Relaxed point defects in Bi4Ti3O12 (Cc)

Each is one defect in a periodic cell, named by the atoms that it adds and removes. Nearby atoms may have rearranged, and its site needn't be the most stable one. Unless it was free, the lattice is the bulk crystal's, which may come from another functional.

O in place of one Bi atom (Bi31O97Ti24, charge +1), loosely relaxed in r2SCAN:
152
Lattice="0.0104 0 -10.9134 0.0052 -10.7933 -5.4567 -16.5912 2.6983 0.0072" pbc="T T T"
O -10.692 -8.059 -15.343
O -15.337 -8.153 -15.236
O -4.92 -9.053 -14.251
O -0.959 -9.76 -14.153
Ti -2.71 -9.422 -14.051
Ti -6.878 -9.421 -13.988
Bi -4.744 -6.748 -13.774
Bi -0.023 -6.556 -13.772
Bi -9.259 -6.739 -13.726
O -14.815 -6.705 -13.105
O -7.099 -7.849 -13.035
O -2.774 -7.81 -13.043
O -10.996 -5.581 -12.844
O -10.722 -8.215 -12.588
O -6.501 -5.214 -12.612
O -3.292 -5.222 -12.606
O -10.564 -2.809 -12.61
O -15.276 -7.854 -12.45
O -15.264 -5.616 -12.446
O -15.244 -2.776 -12.416
O -4.925 -7.167 -11.524
O -8.774 -6.443 -11.528
O -4.949 -1.806 -11.546
O -8.778 -0.971 -11.528
O -0.967 -1.121 -11.359
Ti -6.874 -6.795 -11.283
Ti -2.685 -6.776 -11.307
O -0.947 -6.457 -11.317
Ti -11.183 -1.406 -11.262
Ti -6.887 -1.389 -11.268
Ti -2.722 -1.388 -11.308
Ti -11.269 -6.789 -11.231
O -12.917 -1.718 -11.222
Bi -4.764 -9.479 -11.072
Bi -9.149 -4.126 -11.036
Bi -4.75 -4.098 -11.048
Bi -9.176 1.311 -10.988
O -12.949 -7.021 -10.913
Bi -16.549 -1.433 -10.927
Bi -14.025 1.452 -10.941
Bi -13.923 -3.974 -10.792
Bi -0.234 -9.5 -10.699
O -7.1 -8.369 -10.298
O -2.757 -8.424 -10.316
O -2.811 -3.003 -10.311
O -7.148 -2.938 -10.281
O -10.914 -5.235 -10.146
O -10.926 0.124 -10.146
O -10.544 -8.026 -9.862
O -6.563 -5.587 -9.901
O -3.275 -5.582 -9.876
O -10.552 -2.64 -9.891
O -6.531 -0.188 -9.904
O -3.292 -0.179 -9.893
O -15.322 -8.086 -9.698
O -15.346 -5.367 -9.685
O -15.219 -2.661 -9.66
O -15.309 -0.001 -9.656
O -4.911 -9.025 -8.809
O -8.802 -4.419 -8.758
O -4.952 -3.654 -8.803
O -8.785 1.005 -8.761
O -12.925 -3.894 -8.697
O -1.012 -9.792 -8.627
Ti -6.879 -9.433 -8.551
O -0.942 -4.333 -8.61
Ti -2.696 -4.026 -8.583
O -13.012 1.252 -8.603
Ti -2.8 -9.408 -8.536
Ti -11.164 -4.064 -8.548
Ti -6.898 -4.037 -8.541
Ti -11.277 1.313 -8.539
Bi -16.554 1.459 -8.365
Bi -14.056 -6.695 -8.268
Bi -9.154 -6.733 -8.266
Bi -4.778 -6.704 -8.321
Bi -9.161 -1.323 -8.285
Bi -4.75 -1.335 -8.328
Bi -14.011 -1.143 -8.172
Bi -16.551 -3.9 -8.144
O -7.117 -7.882 -7.559
O -2.793 -7.811 -7.568
O -7.13 -2.47 -7.557
O -2.785 -2.41 -7.58
O -10.957 -5.586 -7.411
O -10.938 -0.206 -7.417
O -10.625 -8.205 -7.157
O -6.55 -5.239 -7.169
O -3.297 -5.22 -7.159
O -10.626 -2.8 -7.16
O -6.525 0.171 -7.158
O -3.285 0.171 -7.153
O -15.253 -8.078 -7.009
O -15.246 -5.333 -6.97
O -15.253 -2.586 -6.916
O -15.28 0.172 -6.94
O -4.943 -7.144 -6.074
O -4.943 -1.774 -6.082
O -8.791 -6.436 -6.017
O -8.776 -0.997 -6.042
O -12.982 -6.986 -5.921
O -0.974 -6.362 -5.882
Ti -2.703 -1.369 -5.854
Ti -11.255 -6.786 -5.807
Ti -6.88 -6.779 -5.798
Ti -2.71 -6.74 -5.843
O -12.952 -1.472 -5.801
Ti -11.213 -1.366 -5.805
Ti -6.889 -1.401 -5.82
O -0.974 -0.94 -5.809
Bi -4.787 -9.445 -5.579
Bi -4.754 -4.063 -5.61
Bi -9.176 1.329 -5.582
Bi -9.194 -4.113 -5.55
Bi -16.506 -1.267 -5.495
Bi -16.563 -6.722 -5.403
Bi -14.074 -4.05 -5.436
Bi -13.915 1.453 -5.329
O -2.778 -2.994 -4.861
O -7.09 -8.36 -4.837
O -2.795 -8.363 -4.849
O -7.152 -2.948 -4.824
O -10.989 -5.245 -4.68
O -10.933 0.182 -4.699
O -6.528 -5.571 -4.436
O -3.305 -5.558 -4.417
O -10.603 -2.634 -4.431
O -6.493 -0.21 -4.425
O -3.348 -0.199 -4.418
O -15.459 -5.216 -4.298
O -15.273 -2.612 -4.205
O -15.208 0.026 -4.182
O -4.949 -3.614 -3.351
O -8.798 -4.459 -3.311
O -8.777 0.976 -3.317
O -12.94 1.56 -3.215
O -0.966 -4.404 -3.125
Ti -11.25 -4.055 -3.08
Ti -6.903 -4.056 -3.091
Ti -2.729 -4.028 -3.131
O -12.948 -3.693 -3.129
Ti -11.183 1.338 -3.083
Bi -4.792 -1.335 -2.874
Bi -9.165 -1.345 -2.842
Bi -14.004 -1.394 -2.728
Bi -16.562 1.365 -2.666
O -7.154 -2.473 -2.116
O -2.805 -2.416 -2.145
O -11.004 -0.208 -1.973
O -6.481 0.146 -1.734
O -3.332 0.153 -1.698
O -15.27 -0.031 -1.44

O in place of one Bi atom (Bi31O97Ti24, charge -1), loosely relaxed in r2SCAN:
152
Lattice="0.0104 0 -10.9134 0.0052 -10.7933 -5.4567 -16.5912 2.6983 0.0072" pbc="T T T"
O -10.737 -8.026 -15.37
O -15.291 -8.132 -15.129
O -4.911 -9.051 -14.24
O -0.957 -9.793 -14.088
Ti -2.72 -9.455 -14.013
Ti -6.918 -9.36 -13.962
Bi -4.751 -6.779 -13.724
O -9.351 -5.83 -13.699
Bi -14.006 -6.761 -13.606
Bi 0.003 -6.7 -13.579
O -2.776 -7.83 -13.029
O -10.59 -5.508 -12.987
O -7.014 -7.871 -12.947
O -10.571 -2.76 -12.656
O -6.624 -5.224 -12.577
O -3.271 -5.227 -12.606
O -10.743 -8.263 -12.51
O -15.254 -8.097 -12.39
O -15.286 -5.393 -12.38
O -15.266 -2.694 -12.386
O -4.871 -7.135 -11.507
O -12.857 -6.709 -11.505
O -4.964 -1.785 -11.537
O -8.788 -0.923 -11.515
O -0.953 -6.43 -11.352
O -0.976 -1.039 -11.364
Ti -11.094 -6.81 -11.304
Ti -2.722 -6.782 -11.266
Ti -7.022 -6.749 -11.302
O -12.933 -1.542 -11.306
Ti -6.884 -1.374 -11.256
Ti -2.739 -1.379 -11.287
Ti -11.187 -1.331 -11.281
O -8.834 -6.492 -11.071
Bi -4.874 -9.404 -11.043
Bi -9.144 -4.118 -11.029
Bi -4.783 -4.12 -11.021
Bi -9.193 1.399 -10.958
Bi 0.006 -9.521 -10.859
Bi -14.012 -4.101 -10.92
Bi 0.009 -4.134 -10.866
Bi -14.033 1.338 -10.882
O -7.001 -8.391 -10.315
O -2.766 -8.382 -10.282
O -2.796 -2.99 -10.292
O -7.176 -2.917 -10.25
O -11.001 -5.149 -10.223
O -10.938 0.171 -10.154
O -6.468 -5.568 -9.897
O -3.279 -5.565 -9.862
O -10.557 -2.604 -9.913
O -6.529 -0.183 -9.895
O -3.309 -0.188 -9.879
O -10.767 -7.963 -9.831
O -15.256 -8.122 -9.673
O -15.262 -2.73 -9.662
O -15.268 -5.433 -9.649
O -15.271 -0.031 -9.633
O -4.919 -9.062 -8.796
O -8.798 -4.46 -8.776
O -4.962 -3.622 -8.786
O -8.807 1.021 -8.753
O -0.954 -9.786 -8.62
Ti -2.718 -9.429 -8.575
O -0.953 -4.355 -8.604
Ti -11.211 -4.048 -8.597
Ti -2.714 -4.016 -8.565
O -12.952 -3.824 -8.581
O -12.982 1.58 -8.578
Ti -6.891 -9.413 -8.544
Ti -6.896 -4.052 -8.539
Ti -11.221 1.453 -8.518
Bi -9.196 -6.761 -8.334
Bi -4.808 -6.734 -8.31
Bi -9.169 -1.282 -8.33
Bi -4.824 -1.302 -8.289
Bi -14.034 -6.767 -8.158
Bi 0 -6.696 -8.157
Bi -14.018 -1.373 -8.184
Bi -16.577 1.39 -8.139
O -7.076 -7.854 -7.562
O -2.792 -7.832 -7.558
O -10.94 -5.567 -7.455
O -7.197 -2.513 -7.508
O -2.825 -2.434 -7.544
O -10.99 -0.206 -7.483
O -10.693 -8.183 -7.152
O -6.546 -5.243 -7.162
O -10.592 -2.793 -7.174
O -6.556 0.156 -7.173
O -3.297 -5.227 -7.148
O -3.296 0.141 -7.148
O -15.285 -8.088 -6.937
O -15.281 -5.386 -6.931
O -15.266 -2.702 -6.939
O -15.268 0.001 -6.909
O -8.816 -6.446 -6.061
O -8.832 -0.91 -6.078
O -4.938 -7.136 -6.046
O -5.018 -1.799 -6.037
O -13.004 -6.917 -5.862
O -0.957 -6.443 -5.907
O -12.951 -1.497 -5.863
Ti -11.209 -1.295 -5.864
O -0.962 -1.052 -5.881
Ti -11.251 -6.766 -5.778
Ti -6.914 -6.754 -5.776
Ti -2.718 -6.794 -5.838
Ti -6.94 -1.415 -5.778
Ti -2.722 -1.353 -5.834
Bi -9.258 -4.147 -5.715
Bi -4.815 -9.45 -5.56
Bi -4.695 -4.12 -5.62
Bi -9.166 1.348 -5.592
Bi -14.071 -4.1 -5.462
Bi -0.033 -9.521 -5.395
Bi 0.001 -4.133 -5.404
Bi -14.048 1.284 -5.447
O -7.067 -8.357 -4.832
O -2.79 -8.392 -4.836
O -11.089 -5.114 -4.796
O -2.835 -2.988 -4.832
O -7.373 -2.92 -4.735
O -10.973 0.231 -4.732
O -6.571 -5.529 -4.45
O -10.6 -2.567 -4.456
O -3.272 -5.566 -4.422
O -6.593 -0.202 -4.426
O -3.285 -0.186 -4.416
O -15.315 -5.417 -4.199
O -15.267 -2.724 -4.204
O -15.283 -0.032 -4.193
O -8.929 -4.524 -3.313
O -5 -3.659 -3.314
O -8.816 1.088 -3.324
O -0.951 -4.348 -3.159
Ti -11.21 -3.904 -3.2
Ti -6.834 -4.055 -3.079
Ti -2.712 -4.045 -3.097
Ti -11.27 1.359 -3.069
O -13.019 1.481 -3.072
O -12.94 -3.867 -3.027
Bi -4.742 -1.292 -2.863
Bi -9.104 -1.268 -2.813
Bi -14.048 -1.338 -2.686
Bi -0.024 -1.293 -2.671
O -7.235 -2.526 -2.071
O -2.812 -2.423 -2.12
O -10.979 -0.183 -1.993
O -6.548 0.145 -1.74
O -3.318 0.151 -1.701
O -15.296 0.009 -1.447

O in place of one Bi atom (Bi31O97Ti24, charge -3), loosely relaxed in r2SCAN:
152
Lattice="0.0104 0 -10.9134 0.0052 -10.7933 -5.4567 -16.5912 2.6983 0.0072" pbc="T T T"
O -10.674 -8.065 -15.339
O -15.26 -8.119 -15.132
O -4.901 -9.037 -14.275
O -0.929 -9.75 -14.062
Ti -6.892 -9.362 -13.982
Ti -2.695 -9.443 -14.04
Bi -4.736 -6.765 -13.751
Bi -14.025 -6.776 -13.645
Bi -16.568 -3.992 -13.572
O -2.773 -7.811 -13.066
O -7.001 -7.873 -12.974
O -12.124 -5.082 -12.794
O -10.741 -5.616 -12.745
O -10.537 -2.783 -12.661
O -6.626 -5.214 -12.573
O -3.258 -5.228 -12.618
O -10.836 -8.332 -12.452
O -15.273 -8.091 -12.377
O -15.21 -5.378 -12.376
O -15.219 -2.693 -12.421
O -4.853 -7.133 -11.53
O -4.926 -1.781 -11.538
O -8.767 -0.984 -11.519
O -0.929 -6.451 -11.405
O -0.956 -1.03 -11.363
Ti -6.988 -6.766 -11.312
Ti -2.71 -6.783 -11.291
O -12.919 -1.581 -11.327
Ti -11.169 -1.385 -11.286
Ti -6.885 -1.396 -11.268
Ti -2.714 -1.378 -11.315
Ti -11.224 -6.895 -11.208
Bi -4.822 -9.407 -11.052
O -12.975 -7.115 -11.115
O -8.794 -6.512 -11.127
Bi -9.215 -4.235 -11.051
Bi -4.773 -4.111 -11.039
Bi -9.178 1.358 -10.959
Bi -13.997 -4.047 -10.881
Bi -16.575 -1.403 -10.874
Bi -14.02 1.342 -10.903
Bi -0.007 -9.501 -10.846
O -6.99 -8.407 -10.33
O -2.746 -8.382 -10.313
O -7.128 -2.968 -10.314
O -2.781 -2.986 -10.31
O -10.904 0.121 -10.16
O -10.996 -5.265 -10.105
O -6.446 -5.586 -9.901
O -3.253 -5.576 -9.886
O -10.613 -2.671 -9.923
O -6.51 -0.202 -9.907
O -3.276 -0.176 -9.895
O -10.624 -8.026 -9.794
O -15.258 -2.697 -9.675
O -15.269 -8.102 -9.644
O -15.266 -5.416 -9.641
O -15.283 -0.016 -9.648
O -4.902 -9.042 -8.807
O -8.781 -4.455 -8.788
O -4.928 -3.645 -8.807
O -8.778 0.979 -8.741
O -0.953 -9.769 -8.644
Ti -2.728 -9.452 -8.574
Ti -6.876 -9.432 -8.555
O -0.944 -4.344 -8.629
Ti -6.885 -4.056 -8.566
Ti -2.707 -4.017 -8.57
O -12.973 1.48 -8.611
Ti -11.209 -4.071 -8.533
O -12.954 -3.862 -8.536
Ti -11.211 1.414 -8.503
Bi -9.171 -1.327 -8.351
Bi -9.185 -6.74 -8.293
Bi -4.773 -6.724 -8.321
Bi -4.774 -1.313 -8.335
Bi -14.034 -6.717 -8.169
Bi -14.032 -1.311 -8.185
Bi 0.002 -6.678 -8.122
Bi -0.018 -1.285 -8.125
O -7.086 -7.866 -7.575
O -2.788 -7.829 -7.581
O -7.119 -2.471 -7.597
O -2.77 -2.417 -7.581
O -10.958 -0.24 -7.492
O -10.953 -5.602 -7.404
O -6.558 -5.238 -7.172
O -3.273 -5.231 -7.166
O -10.572 -2.809 -7.181
O -6.478 0.17 -7.19
O -3.278 0.161 -7.177
O -10.647 -8.229 -7.133
O -15.276 -2.657 -6.956
O -15.265 -8.08 -6.933
O -15.3 -5.397 -6.935
O -15.287 0.017 -6.929
O -4.937 -7.142 -6.062
O -4.927 -1.774 -6.088
O -8.769 -0.931 -6.112
O -8.803 -6.471 -6.032
Ti -2.714 -6.777 -5.855
O -0.947 -6.452 -5.921
O -12.934 -1.583 -5.875
Ti -11.183 -1.341 -5.86
O -0.962 -1.028 -5.901
O -12.948 -6.99 -5.816
Ti -11.206 -6.791 -5.751
Ti -6.909 -6.776 -5.796
Ti -6.875 -1.373 -5.848
Ti -2.735 -1.353 -5.838
Bi -4.781 -9.459 -5.593
Bi -9.146 -4.113 -5.552
Bi -4.77 -4.071 -5.565
Bi -9.162 1.343 -5.593
Bi -16.533 -6.765 -5.418
Bi -0.002 -4.073 -5.427
Bi -13.931 -3.936 -5.427
Bi -14.004 1.393 -5.424
O -2.776 -8.387 -4.864
O -7.124 -2.933 -4.878
O -7.059 -8.375 -4.846
O -2.805 -2.983 -4.848
O -10.961 0.207 -4.751
O -11.035 -5.175 -4.705
O -6.579 -5.549 -4.453
O -10.512 -2.549 -4.509
O -3.265 -5.576 -4.437
O -6.527 -0.21 -4.447
O -3.279 -0.179 -4.436
O -15.184 -5.406 -4.18
O -15.281 -2.68 -4.243
O -15.31 0.002 -4.198
O -12.867 -3.379 -3.474
O -8.848 -4.238 -3.345
O -4.962 -3.678 -3.34
O -8.778 1.017 -3.347
O -0.949 -4.378 -3.163
Ti -11.171 -4.005 -3.15
Ti -6.991 -4.106 -3.09
Ti -2.711 -4.047 -3.114
Ti -11.22 1.315 -3.064
O -12.971 1.494 -3.121
Bi -4.814 -1.392 -2.863
Bi -9.096 -1.371 -2.844
Bi -13.995 -1.343 -2.756
Bi -0.011 -1.306 -2.665
O -7.087 -2.451 -2.143
O -2.786 -2.433 -2.128
O -10.957 -0.226 -2.004
O -6.519 0.161 -1.734
O -3.282 0.156 -1.707
O -15.309 0.021 -1.432

O in place of one Bi atom (Bi31O97Ti24, charge -5), loosely relaxed in r2SCAN:
152
Lattice="0.0104 0 -10.9134 0.0052 -10.7933 -5.4567 -16.5912 2.6983 0.0072" pbc="T T T"
O -10.672 -8.087 -15.374
O -15.304 -8.176 -15.17
O -4.904 -9.026 -14.281
O -0.919 -9.747 -14.076
Ti -2.684 -9.466 -14.052
Ti -6.897 -9.34 -13.988
Bi -4.659 -6.76 -13.795
Ti -11.206 -4.312 -13.79
Bi -0.013 -6.679 -13.619
Bi -14.022 -6.734 -13.53
O -2.76 -7.806 -13.079
O -7.034 -7.857 -12.966
O -10.174 -5.586 -12.698
O -12.432 -5.3 -12.634
O -3.249 -5.229 -12.633
O -10.572 -2.846 -12.644
O -10.89 -8.241 -12.52
O -6.713 -5.188 -12.542
O -15.321 -8.13 -12.356
O -15.329 -5.396 -12.357
O -15.219 -2.719 -12.441
O -4.832 -7.124 -11.545
Ti -11.33 -6.64 -11.498
O -4.905 -1.741 -11.532
O -8.778 -1.03 -11.513
O -0.934 -6.415 -11.418
O -12.911 -1.602 -11.357
O -0.951 -1.033 -11.386
Ti -6.87 -6.789 -11.304
Ti -2.71 -6.773 -11.282
Ti -11.159 -1.407 -11.286
Ti -6.896 -1.394 -11.283
Ti -2.71 -1.364 -11.315
O -13.082 -7.163 -11.195
Bi -9.143 -4.334 -11.17
Bi -4.808 -9.444 -11.037
Bi -14.022 -4.098 -10.961
Bi -4.763 -4.076 -11.018
Bi 0.004 -4.126 -10.872
Bi -14.026 1.34 -10.913
Bi -0.05 -9.553 -10.832
O -8.632 -6.534 -10.841
O -6.897 -8.438 -10.351
O -2.718 -8.371 -10.309
O -7.026 -2.968 -10.318
O -2.756 -2.975 -10.312
O -10.906 0.12 -10.188
O -10.942 -5.289 -10.111
O -6.329 -5.559 -9.882
O -3.244 -5.567 -9.892
O -10.641 -2.661 -9.915
O -6.528 -0.195 -9.911
O -3.249 -0.165 -9.894
O -10.665 -7.992 -9.848
O -15.269 -2.711 -9.676
O -15.271 -0.037 -9.656
O -15.266 -8.119 -9.64
O -15.29 -5.441 -9.648
O -4.875 -9.05 -8.794
O -8.735 -4.456 -8.754
O -4.872 -3.62 -8.796
O -8.776 0.99 -8.767
O -0.956 -9.803 -8.637
Ti -2.727 -9.451 -8.563
Ti -6.899 -9.424 -8.575
O -0.94 -4.345 -8.648
Ti -6.89 -4.06 -8.578
Ti -11.2 -4.041 -8.563
Ti -2.708 -4.007 -8.561
O -12.981 1.444 -8.632
O -12.94 -3.875 -8.55
Ti -11.225 1.421 -8.532
Bi -9.263 -6.727 -8.43
Bi -9.164 -1.31 -8.36
Bi -4.786 -6.73 -8.303
Bi -4.809 -1.319 -8.34
Bi -14.036 -6.716 -8.187
Bi -14.03 -1.352 -8.202
Bi 0.007 -1.315 -8.163
Bi -16.563 -3.993 -8.112
O -7.071 -7.836 -7.616
O -2.753 -7.831 -7.575
O -7.066 -2.436 -7.635
O -2.74 -2.419 -7.573
O -10.935 -0.199 -7.504
O -10.948 -5.569 -7.382
O -6.5 -5.228 -7.164
O -3.264 -5.226 -7.159
O -10.58 -2.783 -7.204
O -6.455 0.191 -7.202
O -3.246 0.162 -7.178
O -10.681 -8.238 -7.142
O -15.248 -8.091 -6.953
O -15.257 -2.675 -6.955
O -15.276 -0.011 -6.957
O -15.279 -5.411 -6.941
O -4.924 -7.156 -6.058
O -4.913 -1.771 -6.113
O -8.752 -0.919 -6.137
O -8.806 -6.481 -5.995
Ti -2.702 -6.782 -5.863
O -0.938 -6.454 -5.91
O -12.933 -1.599 -5.873
Ti -6.894 -1.357 -5.86
Ti -11.182 -1.337 -5.871
O -0.961 -1.065 -5.858
O -12.937 -6.967 -5.828
Ti -11.195 -6.79 -5.768
Ti -6.963 -6.753 -5.818
Ti -2.731 -1.364 -5.844
Bi -4.81 -9.437 -5.599
Bi -4.789 -4.063 -5.58
Bi -9.266 1.471 -5.612
Bi -9.229 -4.101 -5.514
Bi -16.52 -6.776 -5.422
Bi -16.538 -1.359 -5.447
Bi -13.963 1.432 -5.434
Bi -13.88 -3.969 -5.344
O -7.048 -8.379 -4.87
O -2.776 -8.376 -4.858
O -7.086 -2.93 -4.919
O -2.813 -2.987 -4.845
O -10.97 0.237 -4.79
O -11.017 -5.224 -4.61
O -6.574 -5.543 -4.451
O -10.529 -2.51 -4.543
O -3.257 -5.583 -4.43
O -6.48 -0.215 -4.45
O -3.28 -0.176 -4.442
O -15.209 -5.389 -4.174
O -15.255 -2.679 -4.24
O -15.28 -0.011 -4.204
O -8.811 -4.093 -3.354
O -12.865 -3.514 -3.379
O -8.781 1.058 -3.393
O -4.958 -3.681 -3.337
O -0.94 -4.363 -3.162
O -12.97 1.501 -3.151
Ti -6.953 -4.091 -3.097
Ti -2.703 -4.03 -3.12
Ti -11.217 1.347 -3.1
Bi -9.178 -1.462 -2.89
Bi -4.828 -1.377 -2.854
Bi -13.958 -1.386 -2.758
Bi -16.568 1.358 -2.675
O -7.035 -2.422 -2.158
O -2.783 -2.432 -2.127
O -10.951 -0.251 -2.05
O -6.527 0.187 -1.732
O -3.277 0.163 -1.706
O -15.275 -0.003 -1.445
Bi -9.191 1.346 -0.079

O in place of one Bi atom (Bi31O97Ti24, charge -2, atomic moments summing to 0.8 μB), loosely relaxed in r2SCAN:
152
Lattice="0.0104 0 -10.9134 0.0052 -10.7933 -5.4567 -16.5912 2.6983 0.0072" pbc="T T T"
O -10.741 -8.069 -15.352
O -15.268 -8.102 -15.12
O -4.903 -9.073 -14.259
O -0.952 -9.792 -14.084
Ti -2.72 -9.454 -14.022
Ti -6.908 -9.365 -13.972
O -8.936 -5.967 -14.015
Bi -4.744 -6.783 -13.742
Bi -14.059 -6.725 -13.618
Bi -0.03 -6.658 -13.566
O -6.961 -7.875 -12.96
O -2.749 -7.824 -13.049
O -11.231 -5.453 -12.742
O -10.529 -2.782 -12.682
O -6.527 -5.215 -12.579
O -3.28 -5.221 -12.623
O -10.84 -8.283 -12.473
O -15.291 -8.073 -12.394
O -15.288 -5.363 -12.369
O -15.263 -2.672 -12.393
O -4.833 -7.145 -11.516
O -4.975 -1.785 -11.544
O -8.798 -0.942 -11.516
Ti -11.282 -6.753 -11.352
O -0.949 -6.412 -11.393
O -0.965 -1.031 -11.353
Ti -2.729 -6.784 -11.271
Ti -6.991 -6.747 -11.319
O -12.916 -1.587 -11.32
Ti -11.17 -1.361 -11.292
Ti -6.905 -1.384 -11.269
Ti -2.728 -1.372 -11.287
O -13.031 -6.968 -11.23
Bi -4.89 -9.405 -11.051
O -8.789 -6.482 -11.141
Bi -9.172 -4.157 -11.004
Bi -4.775 -4.114 -11.032
Bi -14.037 -4.045 -10.899
Bi -16.579 -1.398 -10.868
Bi -14.023 1.367 -10.886
Bi -9.207 1.384 -10.946
Bi -0.023 -9.487 -10.839
O -6.975 -8.388 -10.33
O -2.721 -8.379 -10.29
O -7.188 -2.955 -10.287
O -2.774 -2.98 -10.296
O -10.976 -5.267 -10.083
O -10.929 0.129 -10.14
O -6.449 -5.568 -9.905
O -3.265 -5.565 -9.876
O -10.603 -2.657 -9.915
O -6.559 -0.208 -9.892
O -3.295 -0.187 -9.887
O -10.679 -8 -9.834
O -15.283 -8.094 -9.657
O -15.259 -2.693 -9.667
O -15.293 -5.401 -9.639
O -15.268 -0.013 -9.64
O -4.903 -9.072 -8.804
O -8.781 -4.462 -8.775
O -4.955 -3.619 -8.792
O -8.805 1.016 -8.731
O -0.953 -9.775 -8.624
Ti -2.723 -9.413 -8.582
O -0.95 -4.346 -8.607
Ti -11.226 -4.062 -8.577
Ti -2.714 -4.012 -8.578
O -12.967 -3.86 -8.574
O -13.003 1.507 -8.592
Ti -6.914 -9.419 -8.547
Ti -6.885 -4.046 -8.542
Ti -11.243 1.427 -8.498
Bi -9.245 -6.751 -8.344
Bi -4.832 -6.753 -8.315
Bi -9.173 -1.268 -8.323
Bi -4.817 -1.299 -8.291
Bi -14.058 -6.714 -8.168
Bi -14.037 -1.312 -8.176
Bi -0.015 -6.663 -8.111
Bi -0.014 -1.279 -8.135
O -7.037 -7.841 -7.582
O -2.77 -7.824 -7.568
O -2.809 -2.435 -7.552
O -7.173 -2.493 -7.54
O -10.995 -0.224 -7.464
O -10.926 -5.556 -7.38
O -6.521 -5.244 -7.168
O -3.294 -5.223 -7.156
O -10.59 -2.809 -7.168
O -3.289 0.144 -7.16
O -6.527 0.162 -7.178
O -10.709 -8.186 -7.14
O -15.28 -8.07 -6.934
O -15.293 -5.367 -6.915
O -15.271 -2.661 -6.936
O -15.282 0.021 -6.909
O -4.92 -7.148 -6.06
O -5.002 -1.787 -6.051
O -8.815 -0.919 -6.103
O -8.799 -6.488 -6.048
O -0.96 -6.439 -5.918
O -0.966 -1.036 -5.902
O -12.995 -6.949 -5.828
Ti -6.934 -6.756 -5.784
Ti -2.726 -6.793 -5.844
O -12.924 -1.584 -5.809
Ti -6.945 -1.41 -5.785
Ti -11.184 -1.337 -5.819
Ti -2.735 -1.347 -5.839
Ti -11.246 -6.788 -5.743
Bi -9.31 -4.111 -5.702
Bi -4.815 -9.439 -5.578
Bi -4.697 -4.111 -5.638
Bi -9.244 1.424 -5.59
Bi 0.003 -9.484 -5.409
Bi -14.018 -4.016 -5.413
Bi -16.577 -1.377 -5.412
Bi -14.029 1.396 -5.431
O -7.048 -8.376 -4.845
O -2.783 -8.391 -4.846
O -2.806 -2.984 -4.846
O -7.342 -2.92 -4.757
O -11.089 -5.146 -4.746
O -10.96 0.204 -4.717
O -6.518 -5.535 -4.46
O -10.52 -2.604 -4.457
O -3.272 -5.56 -4.435
O -6.567 -0.194 -4.436
O -3.268 -0.19 -4.416
O -15.276 -5.411 -4.182
O -15.281 -2.684 -4.215
O -15.29 0.003 -4.19
O -8.852 -4.633 -3.304
O -4.969 -3.628 -3.328
O -8.805 1.109 -3.318
O -12.981 -3.725 -3.178
O -0.954 -4.354 -3.138
Ti -11.256 -4.093 -3.075
Ti -6.79 -4.048 -3.097
Ti -2.713 -4.032 -3.107
Ti -11.255 1.369 -3.075
O -13.006 1.521 -3.134
Bi -4.731 -1.269 -2.864
Bi -9.148 -1.302 -2.849
Bi -14.037 -1.335 -2.724
Bi -0.012 -1.285 -2.663
O -7.258 -2.547 -2.094
O -2.798 -2.414 -2.122
O -10.995 -0.189 -1.994
O -6.553 0.142 -1.739
O -3.306 0.159 -1.705
O -15.286 0.022 -1.443
